Relaxed structures from a DFT study of Y on Si's site in GeSi3 (P-4m2)

They can include metastable forms and reference structures, such as a clean host or a free molecule. Learned potentials proposed many of the starting structures, and made any amorphous part.

A periodic cell (Ge12Si35Y, charge -1), relaxed in r2SCAN:
48
Lattice="-3.8855 -7.7711 -5.4926 3.8855 -7.7711 5.4926 -7.7711 3.8855 5.4926" pbc="T T T"
Si -5.865 -5.895 -2.845
Y -1.882 -4.904 -2.453
Si -1.96 -11.571 -1.474
Si -1.931 -7.598 -1.471
Si -5.842 -3.959 -1.502
Si -5.818 -7.799 -1.44
Si -1.946 -2.701 -0.531
Ge -7.744 -3.957 -0.062
Ge -0.058 -11.721 -0.033
Ge -3.855 -7.844 -0.036
Ge -0.022 -7.829 -0.018
Ge -3.936 -4.02 -0.034
Si -3.817 -2.015 1.344
Si -0.025 -13.662 1.377
Si -3.913 -9.765 1.374
Si -0.017 -9.769 1.365
Si -7.783 -5.865 1.377
Si -3.894 -5.93 1.387
Si 0.012 -5.887 1.38
Si -7.705 -2.074 1.372
Si 0.024 -1.951 1.367
Si -5.846 -9.757 2.729
Si -1.958 -9.749 2.714
Si -5.843 -5.876 2.732
Si -1.941 -5.854 2.714
Si -9.706 -5.703 2.747
Si -5.764 -1.999 2.684
Si -1.913 -1.984 2.728
Si -1.945 -7.797 4.049
Si 1.939 -7.713 4.047
Si -5.808 -0.053 4.02
Si -5.84 -11.694 4.065
Si -5.851 -7.821 4.084
Si -5.843 -3.921 4.063
Si -1.945 -3.917 4.07
Ge -3.875 -7.866 5.474
Ge -0.01 -7.812 5.466
Ge -3.9 -3.927 5.461
Ge 0.003 -3.924 5.462
Ge -7.699 -0.055 5.49
Ge -3.878 -0.034 5.455
Si -3.903 -5.885 6.847
Si -0.052 -5.872 6.86
Si -3.893 -1.972 6.854
Si -1.98 -5.859 8.211
Si -5.839 -5.754 8.195
Si -5.825 -1.876 8.216
Ge -3.899 -3.902 10.946

A periodic cell (Ge12Si35Y, charge +1), relaxed in r2SCAN:
48
Lattice="-3.8855 -7.7711 -5.4926 3.8855 -7.7711 5.4926 -7.7711 3.8855 5.4926" pbc="T T T"
Si -5.86 -5.821 -2.814
Y -1.91 -5.782 -1.835
Si -5.842 -7.767 -1.478
Si -1.93 -11.729 -1.406
Si -5.871 -3.89 -1.45
Si -1.96 -8.377 -1.198
Si -1.947 -3.194 -1.114
Ge -3.946 -7.821 -0.006
Ge -7.781 -3.849 -0.001
Ge -3.95 -3.843 0
Si -7.722 -5.844 1.312
Si -3.913 -9.753 1.415
Si -0.031 -9.74 1.386
Si -3.853 -5.837 1.369
Si -0.032 -5.837 1.357
Si -7.826 -1.933 1.444
Si -3.872 -1.899 1.403
Si 0.015 -1.916 1.387
Si 0.052 -13.6 1.491
Si -9.668 -5.986 2.608
Si -5.857 -9.726 2.739
Si -1.959 -9.703 2.733
Si -5.825 -5.851 2.704
Si -1.939 -5.84 2.732
Si -1.916 -1.95 2.713
Si -5.83 -1.935 2.688
Si -5.808 -3.888 4.012
Si -1.933 -3.882 4.042
Si -5.819 0.006 4.023
Si -5.836 -11.662 4.08
Si -5.829 -7.781 4.068
Si -1.957 -7.776 4.073
Si 1.948 -7.717 4.088
Ge -3.878 -3.885 5.433
Ge -3.881 -0.016 5.431
Ge -7.756 -11.615 5.504
Ge -7.756 -7.813 5.501
Ge -3.893 -7.799 5.481
Ge -0.015 -7.756 5.463
Ge -7.732 -3.929 5.462
Ge -0.011 -3.888 5.462
Ge -7.716 0.041 5.483
Si -3.86 -5.822 6.82
Si -3.879 -1.95 6.838
Si -0.038 -5.822 6.866
Si -5.818 -5.689 8.092
Si -1.968 -5.811 8.214
Si -5.817 -1.949 8.178

A periodic cell (Ge12Si35Y, atomic moments summing to 0.5 μB), relaxed in r2SCAN:
48
Lattice="-3.8855 -7.7711 -5.4926 3.8855 -7.7711 5.4926 -7.7711 3.8855 5.4926" pbc="T T T"
Si -5.856 -5.846 -2.825
Y -1.946 -5.394 -1.964
Si -5.825 -7.781 -1.463
Si -5.881 -3.915 -1.456
Si -1.947 -11.741 -1.444
Si -1.93 -8.052 -1.414
Si -1.934 -2.833 -0.754
Ge 0.007 -15.515 0.014
Ge -0.027 -11.717 -0.028
Ge -3.886 -7.833 -0.037
Ge -7.786 -3.858 0.018
Ge -3.968 -3.891 0.016
Si -7.748 -5.852 1.347
Si 0.036 -13.593 1.448
Si -3.91 -9.753 1.387
Si -0.042 -9.77 1.356
Si -3.864 -5.881 1.372
Si -0.001 -5.88 1.361
Si -7.813 -1.918 1.432
Si -3.88 -1.935 1.405
Si 0.035 -1.931 1.392
Si -5.846 -9.742 2.733
Si -1.96 -9.731 2.72
Si -9.679 -5.96 2.687
Si -5.826 -5.865 2.714
Si -1.925 -5.844 2.713
Si -5.833 -1.956 2.699
Si -1.916 -1.964 2.713
Si -1.937 -7.783 4.039
Si -5.824 -3.906 4.037
Si -5.808 -0.016 4.029
Si -5.838 -11.674 4.084
Si -5.833 -7.8 4.073
Si 1.95 -7.826 4.067
Si -1.934 -3.901 4.052
Ge -3.884 -3.906 5.445
Ge -3.872 -0.021 5.449
Ge -3.861 -7.813 5.45
Ge -0.012 -7.785 5.463
Ge -7.764 -3.952 5.46
Ge 0 -3.912 5.464
Ge -7.687 -0.002 5.506
Si -3.868 -5.859 6.819
Si -3.883 -1.968 6.847
Si -0.043 -5.846 6.869
Si -5.835 -5.847 8.092
Si -1.975 -5.833 8.219
Si -5.818 -1.992 8.199

A periodic cell (Ge12Si35Y, charge -2, atomic moments summing to 0.4 μB), relaxed in r2SCAN:
48
Lattice="-3.8855 -7.7711 -5.4926 3.8855 -7.7711 5.4926 -7.7711 3.8855 5.4926" pbc="T T T"
Si -5.861 -5.879 -2.835
Y -2.041 -4.921 -2.311
Si -1.952 -11.599 -1.48
Si -1.922 -7.636 -1.488
Si -5.845 -3.941 -1.47
Si -5.807 -7.787 -1.428
Si -1.955 -2.689 -0.554
Ge -0.046 -11.731 -0.028
Ge -3.837 -7.846 -0.029
Ge -0.018 -7.834 -0.023
Ge -3.934 -4.02 0
Ge -7.753 -3.883 -0.006
Si -0.031 -13.68 1.357
Si -3.904 -9.768 1.381
Si -0.007 -9.776 1.366
Si -3.902 -5.934 1.405
Si 0.015 -5.88 1.362
Si -7.776 -5.842 1.38
Si -7.784 -1.975 1.445
Si -3.826 -2.004 1.354
Si 0.024 -1.942 1.358
Si -5.836 -9.746 2.729
Si -1.943 -9.741 2.72
Si -1.926 -5.842 2.698
Si -9.708 -5.735 2.742
Si -5.785 -1.98 2.68
Si -1.903 -1.954 2.714
Si -5.843 -5.875 2.751
Si -1.935 -7.776 4.026
Si 1.945 -7.759 4.027
Si -1.928 -3.892 4.038
Si -5.811 -0.036 4.014
Si -5.824 -11.683 4.061
Si -5.836 -7.814 4.096
Si -5.83 -3.905 4.064
Ge -3.865 -3.908 5.445
Ge -3.847 -7.844 5.472
Ge -0.002 -7.808 5.454
Ge 0.007 -3.921 5.455
Ge -7.701 -0.045 5.474
Ge -3.878 -0.011 5.457
Si -3.893 -5.861 6.824
Si -3.882 -1.961 6.847
Si -0.051 -5.869 6.859
Si -5.808 -5.791 8.153
Si -1.979 -5.843 8.2
Si -5.82 -1.901 8.205
Ge -3.895 -3.909 10.923

A periodic cell (Ge12Si35Y, charge -1), relaxed in r2SCAN:
48
Lattice="-3.8855 -7.7711 -5.4926 3.8855 -7.7711 5.4926 -7.7711 3.8855 5.4926" pbc="T T T"
Si -1.97 -9.683 -2.772
Si -6.17 -6.035 -2.642
Si -1.978 -11.629 -1.49
Si -5.95 -3.999 -1.392
Si -1.796 -3.907 -1.373
Si -5.908 -7.899 -1.34
Si -1.882 -7.823 -1.343
Ge -3.864 -3.922 -0.094
Ge -3.891 -7.805 -0.024
Ge -7.844 -3.881 0.029
Ge 0.063 -3.768 0.092
Ge -0.052 -15.167 0.195
Si -3.854 -5.832 1.326
Si -3.903 -9.756 1.373
Si 0.029 -9.68 1.354
Si -7.774 -5.84 1.409
Si 0.025 -5.77 1.415
Si -3.837 -1.987 1.36
Si -7.665 -1.942 1.4
Si 0.014 -1.738 1.366
Y -0.036 -12.695 2
Si -1.954 -9.817 2.711
Si -5.827 -9.743 2.746
Si -1.938 -5.881 2.725
Si -5.77 -5.793 2.672
Si -1.906 -1.996 2.719
Si -5.748 -1.939 2.729
Si 1.943 -9.744 2.764
Si 1.931 -5.877 2.787
Si -9.38 -2.015 2.915
Si -5.743 -7.727 3.965
Si -1.935 -7.851 4.051
Si -5.815 -3.882 4.067
Si -1.94 -3.936 4.064
Si -5.823 0.01 4.087
Si -5.943 -11.636 4.153
Si 1.992 -7.793 4.156
Ge -7.725 -7.525 5.151
Ge -3.876 -7.782 5.474
Ge -0.01 -7.812 5.47
Ge -3.883 -3.897 5.486
Ge 0.005 -3.928 5.477
Ge -7.736 -3.833 5.531
Ge -3.925 -0.057 5.562
Si -0.156 -5.876 6.875
Si -3.928 -5.837 6.879
Si -3.917 -1.991 6.936
Si -2.034 -5.8 8.26

A periodic cell (Ge12Si35Y, charge +1), relaxed in r2SCAN:
48
Lattice="-3.8855 -7.7711 -5.4926 3.8855 -7.7711 5.4926 -7.7711 3.8855 5.4926" pbc="T T T"
Si -5.791 -5.835 -2.801
Si -1.99 -11.605 -1.376
Si -5.838 -7.74 -1.41
Si -1.974 -7.723 -1.421
Si -5.833 -3.922 -1.416
Si -1.969 -3.927 -1.429
Ge -7.77 -7.764 0.003
Ge -3.905 -7.759 0.008
Ge -0.028 -7.692 -0.004
Ge -7.744 -3.883 0.033
Ge -3.89 -3.874 -0.007
Ge -0.02 -3.945 -0.005
Ge -3.922 -11.655 0.066
Y -0.053 -13.632 0.462
Si -3.907 -9.689 1.431
Si -7.769 -5.839 1.403
Si -3.875 -5.81 1.391
Si -3.878 -1.959 1.413
Si -0.053 -9.562 1.54
Si -0.02 -5.821 1.471
Si -0.021 -2.074 1.547
Si -7.76 -1.954 1.458
Si -9.781 -1.942 2.648
Si -5.815 -5.791 2.722
Si -5.877 -9.704 2.777
Si -2.008 -9.702 2.821
Si 1.924 -9.735 2.755
Si -9.692 -5.8 2.759
Si -1.97 -5.825 2.792
Si 1.972 -5.816 2.804
Si -5.809 -1.947 2.762
Si -1.986 -1.948 2.809
Si -5.782 -11.698 4.08
Si -1.966 -7.76 4.139
Si 1.883 -7.811 4.092
Si -5.786 -7.719 4.085
Si -5.834 -3.88 4.108
Si -1.967 -3.887 4.136
Si -5.829 -0.01 4.106
Ge -7.776 3.203 5.216
Ge -7.763 -7.149 5.283
Ge -0.023 -7.776 5.542
Ge -3.912 -3.884 5.53
Ge -3.891 -7.778 5.557
Si -3.922 -5.819 6.912
Si -0.01 -5.838 6.94
Si -3.904 -1.926 6.902
Si -1.969 -5.863 8.227

A periodic cell (Ge12Si35Y, atomic moments summing to 0.5 μB), relaxed in r2SCAN:
48
Lattice="-3.8855 -7.7711 -5.4926 3.8855 -7.7711 5.4926 -7.7711 3.8855 5.4926" pbc="T T T"
Si -1.95 -9.694 -2.757
Si -6.111 -6.065 -2.691
Si -1.988 -11.654 -1.485
Si -1.894 -7.824 -1.351
Si -5.961 -3.994 -1.373
Si -1.805 -3.914 -1.37
Si -5.908 -7.908 -1.335
Ge -3.873 -3.91 -0.063
Ge -3.893 -7.801 -0.026
Ge -7.856 -3.885 0.035
Ge -0.052 -15.133 0.21
Si -3.857 -5.84 1.337
Si -3.893 -9.756 1.358
Si 0.043 -9.658 1.363
Si -7.773 -5.839 1.411
Si 0.016 -5.775 1.416
Si -3.848 -1.971 1.371
Si -7.669 -1.937 1.399
Si 0.008 -1.732 1.404
Y -0.065 -12.436 2.189
Si -1.956 -9.812 2.71
Si -5.815 -9.735 2.721
Si -1.94 -5.887 2.723
Si -5.78 -5.782 2.671
Si -1.921 -2.007 2.73
Si -5.76 -1.938 2.736
Si 1.935 -5.876 2.762
Si -9.446 -2.04 2.846
Si -5.726 -7.732 3.955
Si -1.937 -7.849 4.051
Si -1.934 -3.951 4.067
Si -5.798 -3.88 4.066
Si -5.825 0.014 4.084
Si -5.939 -11.6 4.156
Si 1.969 -7.761 4.17
Ge -7.717 -7.622 5.157
Ge -3.871 -7.781 5.476
Ge -0.029 -7.798 5.483
Ge -3.872 -3.889 5.484
Ge 0.003 -3.932 5.478
Ge -7.733 -3.822 5.491
Ge -3.93 -0.041 5.554
Ge -7.708 0.123 5.573
Si -0.155 -5.859 6.895
Si -3.912 -5.831 6.874
Si -3.908 -1.976 6.919
Si -5.801 -5.848 8.265
Si -2.039 -5.788 8.281

A periodic cell (Ge12Si35Y, charge +1), relaxed in r2SCAN:
48
Lattice="-3.8855 -7.7711 -5.4926 3.8855 -7.7711 5.4926 -7.7711 3.8855 5.4926" pbc="T T T"
Si -1.968 -9.716 -2.771
Si -6.116 -6.086 -2.743
Si -2.031 -11.68 -1.503
Si -1.926 -7.842 -1.373
Si -5.978 -3.973 -1.382
Si -1.851 -3.914 -1.383
Si -5.934 -7.909 -1.349
Ge -3.906 -3.918 -0.053
Ge -3.919 -7.809 -0.044
Ge -7.878 -3.92 0.015
Ge 0.028 -3.809 0.052
Ge -0.076 -15.213 0.161
Si -3.917 -9.766 1.334
Si -3.891 -5.86 1.332
Si 0.012 -9.683 1.355
Si -7.8 -5.865 1.396
Si -0.025 -5.821 1.398
Si -7.69 -1.959 1.377
Si -3.878 -1.977 1.368
Si -0.026 -1.777 1.411
Y -0.093 -12.365 2.251
Si -1.988 -9.797 2.695
Si -5.84 -9.741 2.687
Si -1.973 -5.894 2.708
Si 1.901 -5.885 2.726
Si -5.817 -5.795 2.658
Si -1.958 -2.016 2.727
Si -5.793 -1.946 2.725
Si 1.947 -9.735 2.759
Si -9.499 -2.079 2.782
Si -5.763 -7.753 3.942
Si -1.976 -7.844 4.047
Si -5.821 -3.894 4.042
Si -5.948 -11.594 4.135
Si -1.964 -3.963 4.054
Si -5.856 0.004 4.075
Si 1.912 -7.748 4.157
Ge -7.758 -7.764 5.146
Ge -3.91 -7.801 5.464
Ge -0.072 -7.81 5.478
Ge -7.757 -3.857 5.452
Ge -3.902 -3.911 5.462
Ge -0.031 -3.943 5.462
Ge -3.962 -0.06 5.538
Si -0.19 -5.862 6.885
Si -3.939 -5.846 6.861
Si -3.935 -1.999 6.894
Si -2.077 -5.799 8.273

A periodic cell (Ge12Si35Y, atomic moments summing to 0.5 μB), relaxed in r2SCAN:
48
Lattice="-3.8855 -7.7711 -5.4926 3.8855 -7.7711 5.4926 -7.7711 3.8855 5.4926" pbc="T T T"
Y -3.667 -6.541 -4.308
Si -5.875 -5.812 -2.72
Si -1.944 -11.609 -1.4
Si -5.87 -7.724 -1.362
Si -5.853 -3.883 -1.391
Si -1.901 -7.713 -1.343
Si -1.923 -3.79 -1.314
Ge -0.015 -11.767 -0.007
Ge -3.882 -11.642 0.017
Ge -3.894 -7.737 0.013
Ge -3.905 -3.854 0.027
Ge -7.79 -7.769 0.05
Ge 0.011 -7.837 0.068
Ge 0.013 -3.907 0.08
Ge -7.76 -3.846 0.072
Si -0.045 -9.838 1.378
Si -3.892 -9.693 1.402
Si -0.02 -5.882 1.431
Si -7.76 -5.813 1.428
Si -3.877 -5.798 1.411
Si -3.867 -1.928 1.433
Si 0.019 -1.958 1.49
Si -7.735 -1.89 1.471
Si 1.873 -9.732 2.705
Si -5.84 -9.644 2.742
Si -1.96 -9.722 2.756
Si -9.679 -5.759 2.79
Si -5.806 -5.789 2.757
Si -1.952 -5.823 2.781
Si 1.919 -5.779 2.76
Si -5.792 -1.911 2.788
Si -1.953 -1.906 2.801
Si -9.531 -1.83 2.948
Si -5.756 -11.607 4.047
Si 1.798 -7.762 4.011
Si -1.961 -7.778 4.101
Si -5.851 -7.718 4.092
Si -5.842 -3.865 4.111
Si -1.94 -3.871 4.111
Si -5.833 0.035 4.121
Ge -7.823 3 4.824
Ge -3.906 -7.758 5.508
Ge -0.04 -7.764 5.534
Ge -3.895 -3.867 5.505
Si -3.924 -5.811 6.895
Si -0.015 -5.816 6.911
Si -3.913 -1.94 6.921
Si -1.968 -5.815 8.226

A periodic cell (Ge12Si35Y, charge -1), relaxed in r2SCAN:
48
Lattice="-3.8855 -7.7711 -5.4926 3.8855 -7.7711 5.4926 -7.7711 3.8855 5.4926" pbc="T T T"
Y -3.848 -6.648 -4.414
Si -5.878 -5.729 -2.711
Si -1.901 -11.57 -1.411
Si -5.842 -7.67 -1.37
Si -1.867 -7.674 -1.369
Si -5.828 -3.818 -1.375
Si -1.895 -3.824 -1.358
Ge 0.011 -11.791 0.014
Ge -3.844 -11.595 0.008
Ge -7.768 -7.727 0.045
Ge -3.85 -7.696 -0.004
Ge -3.854 -3.82 0.014
Ge 0.036 -7.839 0.064
Ge 0.02 -3.931 0.076
Ge -7.73 -3.787 0.077
Si 0.008 -9.831 1.383
Si -3.853 -9.642 1.397
Si 0.012 -5.887 1.437
Si -7.74 -5.766 1.423
Si -3.851 -5.76 1.408
Si -3.836 -1.887 1.424
Si 0.032 -1.953 1.463
Si -7.724 -1.853 1.488
Si 1.929 -9.69 2.745
Si -5.796 -9.585 2.746
Si -1.918 -9.669 2.753
Si -1.925 -5.782 2.783
Si -9.67 -5.734 2.782
Si -5.783 -5.736 2.76
Si 1.946 -5.748 2.766
Si -5.766 -1.855 2.776
Si -1.915 -1.864 2.793
Si -9.633 -1.849 2.819
Si -5.734 -11.516 4.072
Si -5.831 -7.664 4.096
Si -1.936 -7.728 4.111
Si 1.88 -7.706 4.058
Si -5.814 -3.81 4.109
Si -1.91 -3.824 4.111
Si -5.817 0.085 4.114
Ge -7.746 2.801 4.659
Ge -3.881 -7.723 5.516
Ge 0.001 -7.708 5.534
Ge -3.863 -3.83 5.5
Si -3.888 -5.766 6.898
Si -0.017 -5.762 6.918
Si -3.876 -1.898 6.924
Si -1.951 -5.735 8.249

A periodic cell (Ge12Si35Y, charge -1), relaxed in r2SCAN:
48
Lattice="-3.8855 -7.7711 -5.4926 3.8855 -7.7711 5.4926 -7.7711 3.8855 5.4926" pbc="T T T"
Y -3.925 -6.67 -4.495
Si -5.896 -5.78 -2.727
Si -1.936 -11.612 -1.449
Si -5.873 -7.719 -1.394
Si -1.904 -7.724 -1.405
Si -5.855 -3.865 -1.403
Si -1.931 -3.879 -1.404
Ge -3.869 -11.641 -0.019
Ge 0.002 -7.875 0.028
Ge -3.881 -7.74 -0.03
Ge -0.016 -3.979 0.039
Ge -3.88 -3.864 -0.019
Ge -7.76 -3.834 0.042
Si -0.024 -9.863 1.35
Si -3.882 -9.687 1.369
Si -0.017 -5.93 1.408
Si -7.77 -5.81 1.391
Si -3.878 -5.801 1.378
Si -0.005 -1.996 1.435
Si -3.866 -1.934 1.396
Si -7.758 -1.904 1.454
Si -1.948 -9.715 2.725
Si 1.898 -9.737 2.709
Si -5.827 -9.633 2.718
Si -9.704 -5.78 2.744
Si -5.81 -5.78 2.727
Si 1.918 -5.796 2.735
Si -5.801 -1.902 2.746
Si -1.952 -5.825 2.754
Si -9.69 -1.91 2.76
Si -1.947 -1.909 2.769
Si -5.769 -11.565 4.046
Si 1.851 -7.757 4.029
Si -1.963 -7.773 4.081
Si -5.857 -7.708 4.061
Si -5.843 -3.855 4.079
Si -1.937 -3.87 4.085
Si -5.848 0.04 4.084
Ge -7.778 2.735 4.624
Ge -7.789 -7.916 5.458
Ge -3.911 -7.771 5.484
Ge -0.027 -7.754 5.507
Ge -3.893 -3.876 5.471
Ge -3.917 -0.002 5.511
Si -3.914 -5.814 6.868
Si -0.032 -5.807 6.893
Si -3.906 -1.945 6.894
Si -1.972 -5.781 8.215

A periodic cell (Ge12Si35Y, charge -1, atomic moments summing to 0.9 μB), relaxed in r2SCAN:
48
Lattice="-3.8855 -7.7711 -5.4926 3.8855 -7.7711 5.4926 -7.7711 3.8855 5.4926" pbc="T T T"
Y -3.543 -6.58 -4.414
Si -5.772 -5.807 -2.797
Si -1.917 -11.572 -1.398
Si -5.845 -7.684 -1.394
Si -1.882 -7.671 -1.37
Si -5.828 -3.886 -1.427
Si -1.911 -3.764 -1.313
Ge -0.011 -11.748 0.029
Ge -3.868 -11.617 0.01
Ge -7.759 -7.736 0.038
Ge -3.869 -7.71 -0.014
Ge -3.893 -3.833 0.027
Ge 0.026 -7.784 0.063
Ge -7.737 -3.819 0.051
Ge 0.029 -3.826 0.088
Si -0.026 -9.791 1.368
Si -3.868 -9.653 1.387
Si -7.75 -5.784 1.42
Si -3.867 -5.78 1.409
Si -0.003 -5.824 1.429
Si -3.845 -1.907 1.437
Si -7.717 -1.862 1.464
Si 0.01 -1.885 1.534
Si 1.886 -9.711 2.707
Si -5.809 -9.594 2.718
Si -1.938 -9.694 2.753
Si -5.796 -5.753 2.757
Si -1.937 -5.789 2.779
Si -9.667 -5.73 2.789
Si 1.941 -5.741 2.76
Si -5.771 -1.873 2.785
Si -1.943 -1.894 2.82
Si -9.521 -1.789 2.93
Si -5.726 -11.551 4.006
Si 1.84 -7.734 4.005
Si -5.849 -7.683 4.094
Si -1.928 -7.748 4.094
Si -5.819 -3.827 4.115
Si -1.947 -3.846 4.121
Si -5.816 0.076 4.118
Ge -7.766 3.002 4.798
Ge -3.885 -7.732 5.493
Ge -0.001 -7.735 5.536
Ge -3.884 -3.855 5.532
Si -3.912 -5.803 6.91
Si 0.025 -5.786 6.918
Si -3.896 -1.904 6.917
Si -1.941 -5.778 8.22

A periodic cell (Ge12Si35Y, atomic moments summing to 0.5 μB), relaxed in r2SCAN:
48
Lattice="-3.8855 -7.7711 -5.4926 3.8855 -7.7711 5.4926 -7.7711 3.8855 5.4926" pbc="T T T"
Y -3.692 -6.532 -4.283
Si -5.883 -5.763 -2.713
Si -1.913 -11.584 -1.403
Si -5.846 -7.688 -1.371
Si -1.871 -7.684 -1.36
Si -5.832 -3.836 -1.391
Si -1.896 -3.768 -1.328
Ge -3.854 -11.609 0.008
Ge -7.766 -7.739 0.043
Ge -3.862 -7.701 -0.001
Ge -3.875 -3.824 0.016
Ge 0.038 -7.813 0.057
Ge 0.039 -3.885 0.069
Ge -7.734 -3.813 0.073
Si -0.024 -9.816 1.367
Si -3.869 -9.656 1.389
Si 0.007 -5.857 1.421
Si -7.735 -5.784 1.423
Si -3.852 -5.765 1.402
Si -3.844 -1.899 1.424
Si -7.707 -1.856 1.463
Si 0.044 -1.934 1.472
Si -1.938 -9.683 2.746
Si 1.892 -9.704 2.697
Si -5.815 -9.609 2.732
Si -5.78 -5.761 2.75
Si -1.926 -5.79 2.77
Si 1.943 -5.751 2.753
Si -9.657 -5.736 2.781
Si -5.766 -1.881 2.78
Si -1.928 -1.871 2.787
Si -9.511 -1.802 2.922
Si -5.725 -11.567 4.045
Si 1.824 -7.734 4.005
Si -5.828 -7.689 4.088
Si -1.937 -7.741 4.093
Si -5.815 -3.837 4.103
Si -1.912 -3.837 4.102
Si -5.808 0.064 4.112
Ge -7.786 3.037 4.807
Ge -7.759 -7.874 5.489
Ge -3.88 -7.724 5.5
Ge -0.017 -7.733 5.53
Ge -3.867 -3.835 5.495
Si -3.904 -5.777 6.887
Si -0.004 -5.78 6.905
Si -3.888 -1.91 6.913
Si -1.955 -5.78 8.227

A periodic cell (Ge24Si71Y, charge +1), relaxed in r2SCAN:
96
Lattice="7.7711 0 -10.9852 3.8855 11.6566 -5.4926 7.7711 3.8855 10.9852" pbc="T T T"
Si 9.688 9.718 -13.69
Si 9.727 7.765 -12.369
Si 9.721 11.704 -12.407
Si 13.6 11.696 -12.423
Ge 11.676 7.774 -10.978
Ge 7.78 7.851 -10.976
Ge 11.666 11.662 -11.005
Y 7.776 1.938 -10.476
Si 11.661 5.836 -9.577
Si 11.671 9.725 -9.591
Si 7.809 9.772 -9.578
Si 15.52 13.585 -9.61
Si 7.774 5.997 -9.45
Si 9.679 1.947 -8.322
Si 5.852 9.687 -8.269
Si 9.754 5.833 -8.197
Si 9.743 9.72 -8.23
Si 13.605 9.714 -8.239
Si 13.599 13.597 -8.241
Si 5.84 3.838 -6.914
Si 9.719 3.849 -6.92
Si 5.845 7.774 -6.876
Si 9.739 7.781 -6.873
Si 13.6 7.771 -6.895
Si 5.89 11.621 -6.906
Si 9.725 11.662 -6.896
Si 13.598 11.656 -6.901
Ge 3.901 0.032 -5.496
Ge 3.899 3.852 -5.501
Ge 7.782 3.875 -5.508
Ge 11.655 3.884 -5.497
Ge 3.89 7.696 -5.492
Ge 7.791 7.765 -5.481
Ge 11.68 7.775 -5.468
Ge 7.808 11.66 -5.458
Ge 11.664 11.671 -5.494
Ge 15.535 11.656 -5.494
Si 3.893 1.944 -4.06
Si 7.778 1.938 -4.099
Si 3.918 5.772 -4.089
Si 7.784 5.812 -4.097
Si 11.661 5.82 -4.075
Si 7.783 9.702 -4.082
Si 11.645 9.732 -4.098
Si 15.548 9.709 -4.094
Si 11.681 13.601 -4.084
Si 15.547 13.586 -4.08
Si 3.894 9.546 -3.961
Si 1.963 5.851 -2.777
Si 13.594 9.751 -2.774
Si 5.846 1.946 -2.741
Si 5.852 5.82 -2.74
Si 9.72 5.825 -2.739
Si 13.63 5.828 -2.738
Si 5.87 9.707 -2.707
Si 9.721 9.715 -2.736
Si 9.752 13.6 -2.742
Si 13.611 13.605 -2.737
Si 13.547 3.845 -1.424
Si 2.005 3.916 -1.413
Si 5.846 3.883 -1.397
Si 9.718 3.881 -1.404
Si 5.851 7.756 -1.388
Si 9.716 7.769 -1.4
Si 13.553 7.808 -1.42
Si 9.714 11.66 -1.401
Si 13.605 11.666 -1.389
Ge 15.55 8.413 -0.264
Ge 3.923 3.878 0.034
Ge 7.784 3.884 0.01
Ge 11.636 3.889 0.034
Ge 7.785 7.767 0.019
Ge 11.637 7.762 0.033
Ge 7.758 11.643 -0.02
Ge 11.654 11.657 0.001
Si 3.911 1.941 1.45
Si 7.759 5.823 1.41
Si 7.773 9.716 1.404
Si 11.651 9.722 1.409
Si 11.66 13.601 1.403
Si 11.643 5.825 1.451
Si 13.647 5.829 2.665
Si 9.694 13.563 2.708
Si 5.826 5.828 2.753
Si 9.686 5.826 2.751
Si 9.709 9.71 2.752
Si 13.563 9.707 2.786
Si 5.829 3.885 4.092
Si 9.724 3.892 4.098
Si 9.721 7.765 4.093
Si 9.711 11.649 4.099
Ge 11.658 14.892 5.219
Ge 7.774 3.878 5.487
Ge 7.775 7.774 5.485
Si 7.773 5.826 6.88
Si 9.686 5.828 8.249
